Relaxed structures from a DFT study of interstitial H in amorphous In-Ga oxide (In:Ga = 1:1)

They can include metastable forms and reference structures, such as a clean host or a free molecule. Learned potentials proposed many of the starting structures, and made any amorphous part.

A periodic cell (Ga36HIn36O108, charge -1), relaxed in HSE06:
181
Lattice="13.1439 0 0 0 13.1439 0 0 0 13.1439" pbc="T T T"
Ga 0.576 5.95 0.134
O 3.753 12.839 0.099
In 10.394 7.528 0.187
O 6.014 7.912 0.183
Ga 12.816 10.075 0.324
O 0.057 4.194 0.501
In 2.843 10.836 0.502
Ga 7.93 0.364 0.634
O 12.642 0.996 0.58
Ga 5.436 3.662 0.58
O 9.418 5.598 0.564
In 7.364 6.381 0.623
In 7.858 10.15 0.74
O 11.478 11.5 0.939
O 11.969 6.451 0.963
Ga 8.351 3.191 1.095
In 11.255 4.377 1.146
O 8.687 8.244 1.064
O 7.017 4.409 1.173
O 3.483 7.725 1.234
O 1.031 11.122 1.326
In 0.89 2.494 1.403
H 1.257 6.68 1.483
In 3.761 0.965 1.734
O 7.399 1.741 1.747
O 7.941 12.044 1.779
O 12.592 9.011 1.878
Ga 11.975 13.036 1.897
O 4.682 2.82 1.98
O 9.904 3.113 1.994
In 5.288 8.54 2.033
O 4.227 10.566 2.148
O 1.937 1.045 2.581
O 10.365 0.445 2.694
O 6.787 6.932 2.676
O 6.89 9.732 2.656
O 1.85 3.909 2.76
O 12.42 2.611 2.912
In 12.264 7.28 2.95
O 5.339 0.395 2.957
In 2.621 6.997 2.977
In 0.244 10.443 3.147
In 6.078 11.661 3.064
O 4.163 5.47 3.208
In 8.474 8.248 3.22
O 9.681 10.021 3.222
Ga 6.124 2.134 3.324
O 11.614 5.244 3.392
O 12.822 12.42 3.432
Ga 10.691 2.157 3.525
Ga 6.002 5.558 3.648
O 1.962 9.259 3.566
In 9.393 12.012 3.594
Ga 3.4 3.848 3.731
O 6.76 3.911 3.72
O 4.293 8.307 3.901
Ga 3.523 10.234 3.885
In 0.236 4.285 3.994
O 10.364 7.423 3.961
O 0.847 6.655 4.053
In 1.308 0.214 4.388
O 4.564 2.642 4.507
Ga 10.223 5.527 4.643
O 2.718 11.822 4.556
O 9.771 3.494 4.694
O 12.589 9.242 4.706
O 7.364 1.801 4.845
O 5.138 10.759 4.818
O 7.545 12.019 4.769
O 8.384 5.651 4.877
In 10.552 9.414 5.051
Ga 7.929 3.68 5.158
O 10.939 1.289 5.258
O 8.316 8.676 5.301
O 2.449 4.266 5.366
O 5.771 6.173 5.376
In 1.263 8.495 5.38
O 10.486 11.528 5.37
Ga 4.651 7.62 5.599
O 12.862 3.308 5.686
O 2.272 1.459 5.764
In 6.93 10.19 5.805
Ga 7.042 0.355 5.861
O 2.887 7.223 5.882
Ga 4.081 1.724 5.997
Ga 11.482 12.897 6.064
O 5.201 0.276 6.164
O 0.198 12.832 6.21
In 7.534 6.862 6.301
O 10.781 5.293 6.394
In 3.782 11.735 6.411
In 10.982 3.029 6.508
O 2.76 9.872 6.525
Ga 2.631 5.587 6.608
O 5.93 8.443 6.628
In 1.347 3.023 6.835
O 7.299 4.086 6.968
O 10.755 8.854 7.105
O 0.784 8.246 7.351
O 9.314 2.251 7.605
O 1.221 4.997 7.613
O 4.12 5.611 7.622
O 7.742 13.136 7.56
O 4.099 2.488 7.704
O 7.765 10.051 7.718
O 5.35 11.202 7.73
Ga 1.006 0.085 7.83
O 2.871 13.008 7.931
O 11.034 13.12 7.88
In 5.412 4.117 8.046
O 8.664 7.15 8.046
Ga 12.31 8.5 8.031
Ga 2.457 8.899 8.057
Ga 9.187 8.983 8.071
O 0.652 1.832 8.388
In 10.648 5.58 8.373
Ga 9.35 0.523 8.532
Ga 8.289 3.443 8.516
O 11.64 3.709 8.492
O 4.08 8.255 8.647
In 5.807 9.377 8.604
Ga 6.397 12.437 8.624
O 12.241 6.792 9.014
Ga 3.848 1.02 9.098
O 0.421 12.088 9.117
Ga 0.749 5.683 9.253
O 6.019 6.12 9.349
Ga 4.037 6.501 9.355
In 11.567 11.685 9.405
O 5.67 0.753 9.465
O 6.73 3.355 9.545
O 9.115 4.803 9.489
O 2.105 6.86 9.509
O 11.973 9.579 9.45
Ga 12.709 2.769 9.626
O 1.892 9.639 9.596
O 9.496 11.937 9.56
O 9.048 9.059 9.912
In 7.806 7.189 10.049
O 8.93 1.53 10.13
O 6.715 11.389 10.118
O 3.949 4.77 10.202
O 0.668 4.145 10.306
O 2.972 1.962 10.42
O 6.393 8.716 10.464
Ga 8.421 10.738 10.45
In 1.836 11.407 10.536
O 3.632 12.618 10.584
O 11.893 1.568 10.787
In 11.822 8.074 10.875
In 6.929 1.763 11.002
In 5.854 4.788 11.053
In 1.987 8.278 11.165
O 10.172 6.862 11.265
In 2.515 3.779 11.379
O 3.937 7.541 11.475
O 11.761 12.067 11.464
In 9.42 4.875 11.644
Ga 10.027 1.95 11.667
O 7.553 5.898 11.663
O 0.326 7.08 11.73
In 5.296 11.965 11.74
O 1.275 12.987 11.776
Ga 2.841 0.796 11.889
Ga 5.282 8.935 11.949
O 3.809 10.188 11.918
Ga 12.734 0.424 11.978
O 5.494 2.927 12.046
O 10.868 3.551 12.175
O 1.113 9.957 12.175
O 8.96 10.835 12.24
O 8.379 2.877 12.349
O 6.732 0.221 12.383
O 11.404 9.204 12.543
O 2.296 5.435 12.643
Ga 10.387 11.881 12.647
O 6.144 10.442 12.844
O 9.631 0.461 12.859
O 2.458 2.276 13.021
O 5.08 5.341 13.031
Ga 3.728 6.512 13.017

A periodic cell (Ga36HIn36O108, charge -1), relaxed in r2SCAN:
181
Lattice="13.1439 0 0 0 13.1439 0 0 0 13.1439" pbc="T T T"
Ga 3.595 6.587 0.07
O 3.953 12.994 0.061
In 10.382 7.432 0.168
O 5.638 7.466 0.224
O 0.076 4.098 0.368
Ga 12.725 9.943 0.372
O 12.727 0.92 0.528
In 2.723 10.268 0.532
Ga 8.018 0.403 0.636
Ga 5.203 3.54 0.556
O 9.415 5.531 0.606
In 7.389 6.378 0.674
O 12.092 6.407 0.793
In 8.057 10.195 0.841
O 11.431 11.445 0.933
O 6.774 4.423 1.049
Ga 8.186 3.243 1.114
O 8.667 8.189 1.057
In 11.288 4.219 1.19
O 3.343 8.262 1.159
O 0.976 11.095 1.265
In 0.949 2.433 1.373
H 2.7 5.995 1.475
O 7.326 1.725 1.735
O 7.977 12.094 1.813
Ga 11.99 12.998 1.843
In 3.805 0.773 1.859
In 5.333 8.697 1.919
O 9.763 3.096 1.982
O 12.419 9.021 1.984
O 4.634 2.717 2.054
O 4.274 10.753 2.167
O 10.372 0.452 2.621
O 1.922 0.919 2.568
O 12.32 2.711 2.74
O 6.826 6.939 2.689
O 6.942 9.742 2.71
O 1.875 3.719 2.819
In 12.271 7.2 2.87
In 2.74 7.088 3.016
In 0.257 10.474 3.136
In 6.15 11.677 3.121
O 5.347 0.389 3.178
O 9.652 10.035 3.166
O 11.534 5.222 3.278
O 4.245 5.458 3.276
In 8.463 8.212 3.282
Ga 6.108 2.148 3.367
O 12.798 12.449 3.426
Ga 10.633 2.159 3.472
O 6.856 3.902 3.645
O 2.014 9.29 3.564
In 9.412 12.048 3.608
Ga 6.062 5.548 3.656
O 0.856 6.478 3.748
Ga 3.415 3.883 3.781
Ga 3.591 10.3 3.844
In 0.247 4.333 3.938
O 4.404 8.358 3.855
O 10.413 7.447 3.966
In 1.31 0.231 4.42
O 4.61 2.729 4.606
Ga 10.209 5.515 4.595
O 9.764 3.496 4.669
O 2.649 11.75 4.669
O 8.382 5.689 4.839
O 12.696 9.417 4.832
O 7.566 12.022 4.821
O 7.364 1.817 4.897
O 5.128 10.79 4.887
In 10.609 9.435 4.974
O 10.906 1.282 5.197
Ga 7.937 3.68 5.167
O 2.436 4.37 5.416
O 5.789 6.154 5.389
O 8.318 8.681 5.351
O 10.489 11.537 5.364
In 1.435 8.94 5.547
O 12.886 3.239 5.595
O 2.829 7.295 5.65
Ga 4.662 7.596 5.588
Ga 7.055 0.363 5.915
O 2.286 1.434 5.888
In 6.916 10.187 5.881
Ga 11.484 12.916 6.035
Ga 4.106 1.775 6.058
O 5.207 0.311 6.246
O 0.196 12.874 6.187
O 10.829 5.259 6.316
In 7.523 6.833 6.344
In 10.999 3.011 6.481
In 3.828 11.765 6.482
Ga 2.501 5.769 6.633
O 5.901 8.427 6.684
In 1.353 3.156 6.844
O 2.745 9.976 6.858
O 7.292 4.203 6.957
O 10.738 8.878 7.001
O 0.821 8.246 7.373
O 9.253 2.286 7.556
O 4.065 5.854 7.567
O 7.803 13.072 7.575
O 4.106 2.575 7.74
O 1.114 5.126 7.659
O 5.432 11.19 7.741
O 11.05 0.058 7.847
Ga 1.065 0.223 7.753
O 7.791 10.026 7.799
Ga 12.294 8.536 7.901
Ga 9.229 8.968 8.034
In 5.342 4.291 8.051
O 8.713 7.133 8.063
O 2.907 12.991 8.094
In 10.545 5.56 8.286
Ga 2.381 8.872 8.342
O 0.683 1.93 8.381
Ga 9.366 0.569 8.523
Ga 8.214 3.454 8.505
O 11.606 3.704 8.499
In 5.876 9.379 8.714
Ga 6.452 12.407 8.687
O 12.039 6.881 8.808
O 4.097 8.381 8.837
O 0.478 12.183 9.014
Ga 3.982 1.125 9.138
Ga 0.564 5.832 9.346
O 6.015 6.115 9.332
O 12.005 9.671 9.308
O 5.824 0.832 9.362
Ga 4.041 6.593 9.419
O 2.051 6.976 9.395
In 11.638 11.758 9.355
O 6.678 3.372 9.547
O 9.039 4.817 9.496
Ga 12.728 2.817 9.65
O 9.553 12.015 9.613
O 9.272 9.096 9.893
O 1.791 9.686 9.855
O 3.907 4.776 10.036
O 8.99 1.588 10.121
In 7.867 7.048 10.089
In 2.171 11.644 10.149
O 6.743 11.295 10.162
O 3.057 2.031 10.444
O 0.651 4.209 10.358
Ga 8.502 10.742 10.435
In 11.38 8.209 10.642
O 6.535 8.629 10.567
O 3.914 12.696 10.577
O 11.972 1.531 10.79
In 6.973 1.712 11
In 5.74 4.708 11.078
O 12.991 6.811 11.147
O 9.876 6.847 11.248
In 1.811 8.02 11.225
In 2.579 3.908 11.439
O 3.911 7.455 11.457
O 11.887 11.999 11.451
Ga 10.119 1.932 11.654
In 9.309 4.77 11.667
O 7.412 5.782 11.738
O 1.46 12.947 11.667
Ga 12.905 0.352 11.918
Ga 2.993 0.86 11.916
O 3.926 10.193 11.932
O 5.507 2.789 12.041
Ga 5.262 8.757 11.952
In 5.358 11.829 11.969
O 10.902 3.572 12.129
O 9.007 10.847 12.237
O 1.977 5.947 12.31
O 6.897 0.085 12.351
O 8.391 2.842 12.383
O 11.339 9.117 12.508
O 1.097 9.283 12.627
Ga 10.454 11.903 12.581
Ga 0.189 5.721 12.666
O 9.724 0.476 12.85
O 4.344 4.92 12.819
O 2.447 2.37 12.977
O 6.2 10.116 13.065

A periodic cell (Ga36HIn36O108, charge -1), relaxed in HSE06:
181
Lattice="13.1439 0 0 0 13.1439 0 0 0 13.1439" pbc="T T T"
O 3.95 13.062 0.045
In 10.38 7.462 0.176
O 5.792 7.652 0.174
O 0.08 4.175 0.411
Ga 12.779 9.898 0.42
O 12.755 0.935 0.533
Ga 8.008 0.382 0.631
Ga 5.344 3.572 0.572
O 9.446 5.558 0.586
In 7.399 6.374 0.645
In 2.75 10.128 0.597
O 12.063 6.46 0.849
In 8.02 10.188 0.804
O 11.482 11.455 0.923
Ga 8.278 3.209 1.087
O 6.915 4.417 1.108
O 8.669 8.195 1.06
In 11.294 4.281 1.151
O 3.419 7.949 1.185
O 1.024 11.009 1.279
In 0.93 2.503 1.386
O 7.381 1.729 1.737
H 1.305 6.556 1.705
In 3.794 0.838 1.829
O 7.969 12.071 1.801
Ga 11.998 13.012 1.834
O 4.677 2.736 2.011
O 9.841 3.104 1.966
In 5.323 8.545 2.037
O 12.411 9.032 2.04
O 4.239 10.552 2.164
O 10.389 0.44 2.635
O 1.958 1.072 2.611
O 6.784 6.925 2.675
O 6.918 9.717 2.654
O 12.357 2.699 2.791
O 1.817 3.884 2.826
In 12.317 7.203 2.909
In 2.555 7.02 2.965
O 5.361 0.358 3.071
In 6.106 11.629 3.094
O 4.126 5.484 3.194
O 9.637 10.03 3.182
In 0.253 10.487 3.178
Ga 6.095 2.134 3.344
O 11.57 5.234 3.3
In 8.479 8.217 3.25
O 12.86 12.47 3.381
Ga 10.658 2.156 3.468
Ga 5.965 5.555 3.635
O 1.963 9.262 3.567
In 9.39 12.038 3.579
O 6.746 3.914 3.697
Ga 3.357 3.892 3.806
O 4.288 8.281 3.891
Ga 3.536 10.231 3.894
In 0.193 4.322 4.002
O 10.409 7.437 3.955
O 0.757 6.677 4.206
In 1.331 0.24 4.4
O 4.518 2.663 4.541
Ga 10.205 5.529 4.597
O 2.73 11.826 4.575
O 9.743 3.502 4.652
O 8.374 5.683 4.83
O 5.14 10.73 4.844
O 7.539 12.014 4.785
O 7.32 1.818 4.88
O 12.652 9.483 4.868
In 10.589 9.439 4.987
Ga 7.913 3.694 5.146
O 10.898 1.297 5.197
O 8.313 8.668 5.307
O 10.468 11.552 5.327
O 5.756 6.153 5.367
In 1.263 8.553 5.429
O 2.442 4.326 5.46
O 12.854 3.255 5.646
Ga 4.643 7.601 5.609
In 6.935 10.177 5.835
Ga 7.023 0.349 5.883
O 2.25 1.422 5.925
O 2.873 7.267 5.896
Ga 4.074 1.754 6.045
Ga 11.462 12.916 6.02
O 0.173 12.893 6.139
O 5.173 0.283 6.189
O 10.793 5.254 6.325
In 7.518 6.84 6.304
In 3.809 11.732 6.438
In 10.956 3.011 6.475
O 5.934 8.416 6.645
O 2.732 9.93 6.626
Ga 2.551 5.681 6.715
In 1.311 3.135 6.873
O 7.309 4.168 6.957
O 10.733 8.893 7.037
O 0.796 8.294 7.404
O 7.772 13.082 7.548
O 9.266 2.266 7.568
O 4.107 5.697 7.636
Ga 1.04 0.208 7.705
O 4.153 2.523 7.734
O 1.133 5.084 7.705
O 7.776 10.034 7.743
O 5.388 11.193 7.742
O 11.024 0.014 7.832
O 8.684 7.137 8.036
Ga 12.281 8.555 7.955
Ga 9.202 8.97 8.045
In 5.412 4.207 8.062
O 2.88 12.954 8.091
Ga 2.435 8.94 8.161
In 10.6 5.561 8.295
O 0.669 1.894 8.389
Ga 9.35 0.538 8.513
Ga 8.263 3.455 8.508
O 11.603 3.689 8.481
In 5.859 9.372 8.648
O 4.096 8.329 8.7
Ga 6.444 12.399 8.67
O 12.086 6.864 8.884
O 0.434 12.151 8.945
Ga 3.983 1.098 9.13
O 5.817 0.816 9.376
Ga 0.621 5.807 9.404
O 6.036 6.097 9.356
Ga 4.07 6.566 9.397
O 2.095 6.928 9.42
O 11.994 9.643 9.388
In 11.612 11.738 9.36
O 6.726 3.367 9.548
O 9.091 4.82 9.485
Ga 12.708 2.798 9.636
O 9.537 11.98 9.587
O 1.913 9.733 9.736
O 9.192 9.075 9.891
O 8.986 1.56 10.116
In 7.881 7.094 10.071
O 6.747 11.324 10.147
In 2.14 11.707 10.064
O 3.922 4.796 10.167
O 0.657 4.163 10.333
O 3.074 2.017 10.434
Ga 8.481 10.734 10.449
O 6.512 8.652 10.483
O 3.889 12.682 10.568
In 11.542 8.128 10.719
O 11.954 1.544 10.793
In 6.98 1.721 10.992
In 5.799 4.732 11.076
In 1.909 8.133 11.116
O 0.038 6.818 11.26
O 9.962 6.861 11.254
In 2.518 3.869 11.401
O 3.976 7.54 11.372
O 11.872 12.033 11.433
O 1.431 12.975 11.603
Ga 10.105 1.927 11.651
In 9.364 4.801 11.651
O 7.484 5.818 11.713
Ga 12.887 0.374 11.92
Ga 2.955 0.868 11.909
Ga 5.349 8.882 11.93
In 5.328 11.899 11.944
O 5.55 2.845 12.044
O 3.917 10.18 12.015
O 10.898 3.559 12.14
O 9.049 10.82 12.237
O 6.88 0.133 12.35
O 8.413 2.853 12.357
O 2.167 5.796 12.474
O 11.409 9.106 12.531
Ga 10.473 11.893 12.593
O 1.162 9.158 12.68
O 9.718 0.463 12.851
Ga 0.39 5.888 12.932
O 6.279 10.278 12.904
O 2.397 2.389 12.955
O 4.693 5.104 12.955
Ga 3.779 6.646 13.013

A periodic cell (Ga36HIn36O108, charge -1), relaxed in r2SCAN:
181
Lattice="13.1439 0 0 0 13.1439 0 0 0 13.1439" pbc="T T T"
Ga 3.564 6.314 0.003
O 2.811 1.942 0.119
In 10.388 7.497 0.128
O 3.817 12.552 0.179
Ga 4.237 3.392 0.329
O 0.134 4.138 0.341
O 6.316 7.828 0.32
Ga 12.772 10.104 0.365
O 9.548 5.606 0.521
In 2.934 10.56 0.532
Ga 7.93 0.455 0.64
O 12.647 1.017 0.571
In 7.792 10.059 0.673
In 7.293 5.973 0.807
O 12.092 6.444 0.805
O 4.972 5.218 0.854
O 11.498 11.514 0.903
In 11.266 4.251 1.108
Ga 8.07 3.435 1.153
O 8.863 8.339 1.162
In 0.955 2.452 1.377
O 1.144 11.091 1.379
O 3.632 7.537 1.486
O 7.294 1.819 1.718
O 7.909 12.062 1.71
In 3.707 0.742 1.817
H 4.707 5.283 1.818
O 9.747 3.083 1.89
O 12.561 9.065 1.939
Ga 11.982 13.043 1.897
O 4.546 2.727 2.03
In 5.402 8.417 2.138
O 4.316 10.497 2.2
O 10.341 0.465 2.617
O 1.86 0.953 2.637
O 12.316 2.747 2.713
O 6.952 9.734 2.674
O 1.895 3.804 2.768
O 6.863 6.894 2.803
In 12.244 7.232 2.807
In 6.151 11.66 3.044
O 5.304 0.366 3.083
Ga 6.072 2.158 3.239
O 11.473 5.25 3.237
In 8.554 8.301 3.244
In 0.353 10.471 3.171
In 2.751 7.075 3.313
O 9.754 10.098 3.261
Ga 10.589 2.21 3.403
O 4.245 5.439 3.353
O 6.847 3.926 3.55
O 12.779 12.431 3.453
O 0.816 6.42 3.647
O 2.066 9.201 3.615
In 9.394 12.073 3.62
Ga 3.4 3.829 3.797
Ga 6.094 5.563 3.829
In 0.185 4.344 3.861
Ga 3.661 10.182 3.919
O 10.464 7.5 4.02
O 4.503 8.345 4.131
In 1.292 0.192 4.46
O 4.664 2.752 4.587
O 9.741 3.514 4.618
Ga 10.187 5.565 4.571
O 2.594 11.645 4.695
O 7.352 1.817 4.793
O 7.554 12.041 4.79
O 8.35 5.679 4.852
O 12.763 9.531 4.911
O 5.153 10.875 4.875
In 10.675 9.515 5.024
Ga 7.921 3.652 5.115
O 10.969 1.339 5.151
O 8.293 8.693 5.327
O 10.46 11.612 5.434
O 2.479 4.371 5.467
O 12.874 3.356 5.59
O 5.789 6.074 5.561
O 2.729 7.253 5.586
In 1.468 9.025 5.62
Ga 7.037 0.391 5.844
O 2.287 1.519 5.779
Ga 4.61 7.484 5.875
In 6.897 10.187 5.868
Ga 4.094 1.802 6.009
Ga 11.485 12.983 6.045
O 5.205 0.356 6.257
O 10.787 5.293 6.295
In 7.576 6.898 6.343
O 0.205 12.902 6.257
In 10.968 3.064 6.425
In 3.85 11.79 6.461
Ga 2.417 5.789 6.66
In 1.321 3.157 6.821
O 5.925 8.42 6.791
O 7.28 4.116 6.918
O 2.917 9.905 6.856
O 10.819 8.89 7.011
O 0.929 8.208 7.438
O 9.263 2.315 7.517
O 4.038 6.116 7.492
O 7.736 0.059 7.556
O 4.112 2.642 7.686
O 5.463 11.198 7.697
Ga 1.061 0.201 7.85
O 1.157 5.127 7.783
O 7.846 10.064 7.761
O 11.042 0.144 7.854
In 5.376 4.424 7.914
Ga 12.384 8.584 7.931
O 8.79 7.172 8.047
Ga 9.29 9.013 8.017
O 2.926 13.085 7.964
In 10.557 5.615 8.272
O 0.723 1.95 8.418
O 11.586 3.736 8.431
Ga 2.495 8.917 8.367
Ga 9.334 0.633 8.498
Ga 8.209 3.439 8.508
Ga 6.439 12.455 8.629
In 5.94 9.416 8.741
O 12.083 6.925 8.819
Ga 3.939 1.187 8.951
O 4.132 8.464 9.076
O 0.422 12.187 9.088
O 6.085 6.165 9.185
O 12.011 9.736 9.303
In 11.55 11.816 9.34
Ga 4.091 6.619 9.45
O 6.627 3.381 9.494
O 9.043 4.826 9.463
Ga 0.578 5.918 9.462
O 5.612 0.667 9.563
Ga 12.622 2.808 9.59
O 9.485 12.075 9.559
O 4.02 4.685 9.731
O 2.176 6.883 9.724
O 1.643 9.581 9.767
O 9.327 9.153 9.866
O 8.864 1.645 10.07
In 7.949 7.076 10.079
O 6.758 11.317 10.08
O 0.596 4.169 10.307
Ga 8.514 10.755 10.395
O 3.077 1.782 10.462
In 11.454 8.233 10.637
O 6.62 8.638 10.559
In 1.618 11.4 10.613
O 11.827 1.546 10.7
In 2.555 3.729 10.817
O 3.589 12.257 10.774
In 6.838 1.893 11.03
In 5.756 4.888 10.991
O 13.047 6.753 11.166
O 9.921 6.882 11.162
In 1.863 8.255 11.395
O 11.758 12.075 11.443
O 4.524 6.768 11.539
Ga 9.945 1.959 11.642
In 9.34 4.812 11.647
O 7.453 5.795 11.727
In 5.415 11.934 11.739
O 1.238 13.109 11.746
Ga 2.951 0.569 11.942
Ga 12.678 0.48 11.952
O 5.356 3.116 12.025
Ga 5.406 8.554 12.016
O 10.864 3.526 12.108
O 3.644 9.272 12.169
O 1.009 10.033 12.233
O 8.94 10.833 12.212
O 8.297 2.895 12.348
O 6.711 0.292 12.373
O 11.449 9.138 12.492
Ga 10.365 11.893 12.628
O 2.97 4.536 12.65
O 9.611 0.471 12.822
Ga 0.309 5.845 12.803
O 6.006 10.302 12.797
O 1.791 6.901 12.983

A periodic cell (Ga36HIn36O108, charge -1), relaxed in HSE06:
181
Lattice="13.1439 0 0 0 13.1439 0 0 0 13.1439" pbc="T T T"
Ga 3.554 6.309 0.001
O 2.802 1.94 0.122
In 10.369 7.502 0.122
O 3.816 12.556 0.197
Ga 4.234 3.39 0.32
O 6.308 7.804 0.324
O 0.12 4.155 0.364
Ga 12.778 10.084 0.356
O 9.555 5.622 0.504
In 2.968 10.566 0.54
Ga 7.918 0.458 0.642
O 12.667 1.009 0.581
In 7.795 10.083 0.673
In 7.271 5.94 0.809
O 12.082 6.464 0.807
O 4.934 5.212 0.868
O 11.519 11.516 0.884
Ga 8.069 3.439 1.15
In 11.251 4.265 1.097
O 8.879 8.386 1.161
In 0.951 2.459 1.39
O 1.168 11.03 1.363
O 3.629 7.524 1.497
O 7.31 1.823 1.724
O 7.906 12.066 1.71
In 3.706 0.752 1.822
H 4.675 5.277 1.826
O 9.753 3.092 1.888
O 12.551 9.064 1.941
Ga 11.999 13.03 1.899
O 4.564 2.707 2.003
In 5.403 8.403 2.136
O 4.324 10.481 2.209
O 10.372 0.455 2.648
O 1.87 0.966 2.647
O 12.317 2.764 2.712
O 6.943 9.735 2.655
O 1.887 3.8 2.787
O 6.867 6.897 2.801
In 12.236 7.236 2.805
O 5.317 0.351 3.051
In 6.156 11.653 3.051
Ga 6.065 2.152 3.233
O 11.464 5.266 3.241
In 8.557 8.319 3.228
In 0.365 10.451 3.156
In 2.754 7.083 3.319
O 9.742 10.111 3.287
Ga 10.6 2.22 3.401
O 4.235 5.439 3.373
O 12.831 12.41 3.429
O 6.821 3.921 3.576
O 0.819 6.431 3.627
O 2.072 9.21 3.642
In 9.397 12.079 3.633
Ga 3.384 3.837 3.824
In 0.17 4.361 3.839
Ga 6.093 5.568 3.823
Ga 3.67 10.184 3.927
O 10.46 7.512 4.014
O 4.493 8.339 4.125
In 1.316 0.181 4.461
O 4.626 2.711 4.562
O 9.73 3.504 4.62
Ga 10.179 5.571 4.574
O 2.642 11.672 4.691
O 7.336 1.811 4.799
O 7.56 12.041 4.791
O 8.349 5.671 4.858
O 12.768 9.518 4.895
O 5.173 10.861 4.879
In 10.69 9.525 5.021
Ga 7.91 3.645 5.116
O 11.007 1.361 5.163
O 8.277 8.69 5.304
O 10.489 11.625 5.415
O 2.493 4.355 5.492
O 5.808 6.095 5.549
O 12.854 3.432 5.585
O 2.736 7.249 5.612
In 1.456 9.002 5.623
Ga 7.023 0.387 5.846
O 2.268 1.525 5.792
Ga 4.619 7.483 5.865
In 6.904 10.177 5.856
Ga 4.078 1.798 6.014
Ga 11.496 12.995 6.053
O 5.192 0.348 6.242
O 10.747 5.295 6.306
In 7.585 6.914 6.321
O 0.214 12.901 6.252
In 10.959 3.078 6.419
In 3.858 11.787 6.467
Ga 2.443 5.771 6.673
In 1.282 3.165 6.804
O 5.922 8.426 6.779
O 2.89 9.923 6.837
O 7.267 4.088 6.921
O 10.805 8.919 7.014
O 0.911 8.242 7.45
O 9.282 2.315 7.541
O 4.063 6.078 7.491
O 7.725 0.064 7.56
O 4.149 2.626 7.69
O 7.828 10.062 7.742
O 5.443 11.202 7.725
Ga 1.068 0.197 7.845
O 1.169 5.13 7.785
O 11.037 0.119 7.858
In 5.387 4.404 7.938
Ga 12.361 8.583 7.939
O 8.765 7.179 8.04
Ga 9.27 9.016 8.02
O 2.931 13.089 7.964
In 10.567 5.604 8.279
O 0.716 1.948 8.393
O 11.604 3.74 8.417
Ga 2.495 8.938 8.351
Ga 9.335 0.625 8.504
Ga 8.211 3.443 8.502
Ga 6.44 12.452 8.639
In 5.93 9.412 8.724
O 12.076 6.92 8.815
Ga 3.946 1.185 8.955
O 4.129 8.442 9.022
O 0.423 12.183 9.086
O 6.082 6.149 9.198
O 11.999 9.72 9.321
In 11.555 11.805 9.344
Ga 4.09 6.61 9.439
O 6.644 3.378 9.504
O 9.06 4.82 9.456
Ga 0.591 5.911 9.466
O 9.494 12.056 9.542
O 5.613 0.664 9.57
Ga 12.634 2.81 9.579
O 4.024 4.68 9.739
O 2.178 6.883 9.735
O 1.698 9.598 9.776
O 9.293 9.154 9.861
O 8.864 1.616 10.087
In 7.939 7.085 10.073
O 6.767 11.323 10.09
O 0.621 4.155 10.292
Ga 8.518 10.763 10.402
O 3.081 1.777 10.466
O 6.587 8.624 10.535
In 11.47 8.207 10.647
In 1.612 11.406 10.619
O 11.845 1.582 10.718
In 2.568 3.72 10.815
O 3.59 12.246 10.81
In 6.838 1.898 11.035
In 5.757 4.896 10.991
O 13.032 6.723 11.158
O 9.91 6.893 11.151
In 1.889 8.268 11.392
O 11.742 12.113 11.432
O 4.518 6.765 11.543
In 9.329 4.826 11.646
Ga 9.93 1.967 11.651
O 7.453 5.802 11.711
In 5.424 11.933 11.743
O 1.235 13.112 11.737
Ga 12.682 0.497 11.954
Ga 2.946 0.564 11.953
O 5.359 3.132 12.019
Ga 5.411 8.541 12.021
O 10.836 3.537 12.113
O 3.651 9.267 12.196
O 0.985 10.023 12.201
O 8.948 10.849 12.216
O 8.289 2.896 12.343
O 6.701 0.298 12.374
O 11.451 9.114 12.489
O 2.965 4.528 12.64
Ga 10.369 11.912 12.631
O 9.605 0.48 12.835
Ga 0.297 5.858 12.81
O 6.022 10.295 12.781
O 1.79 6.902 12.958
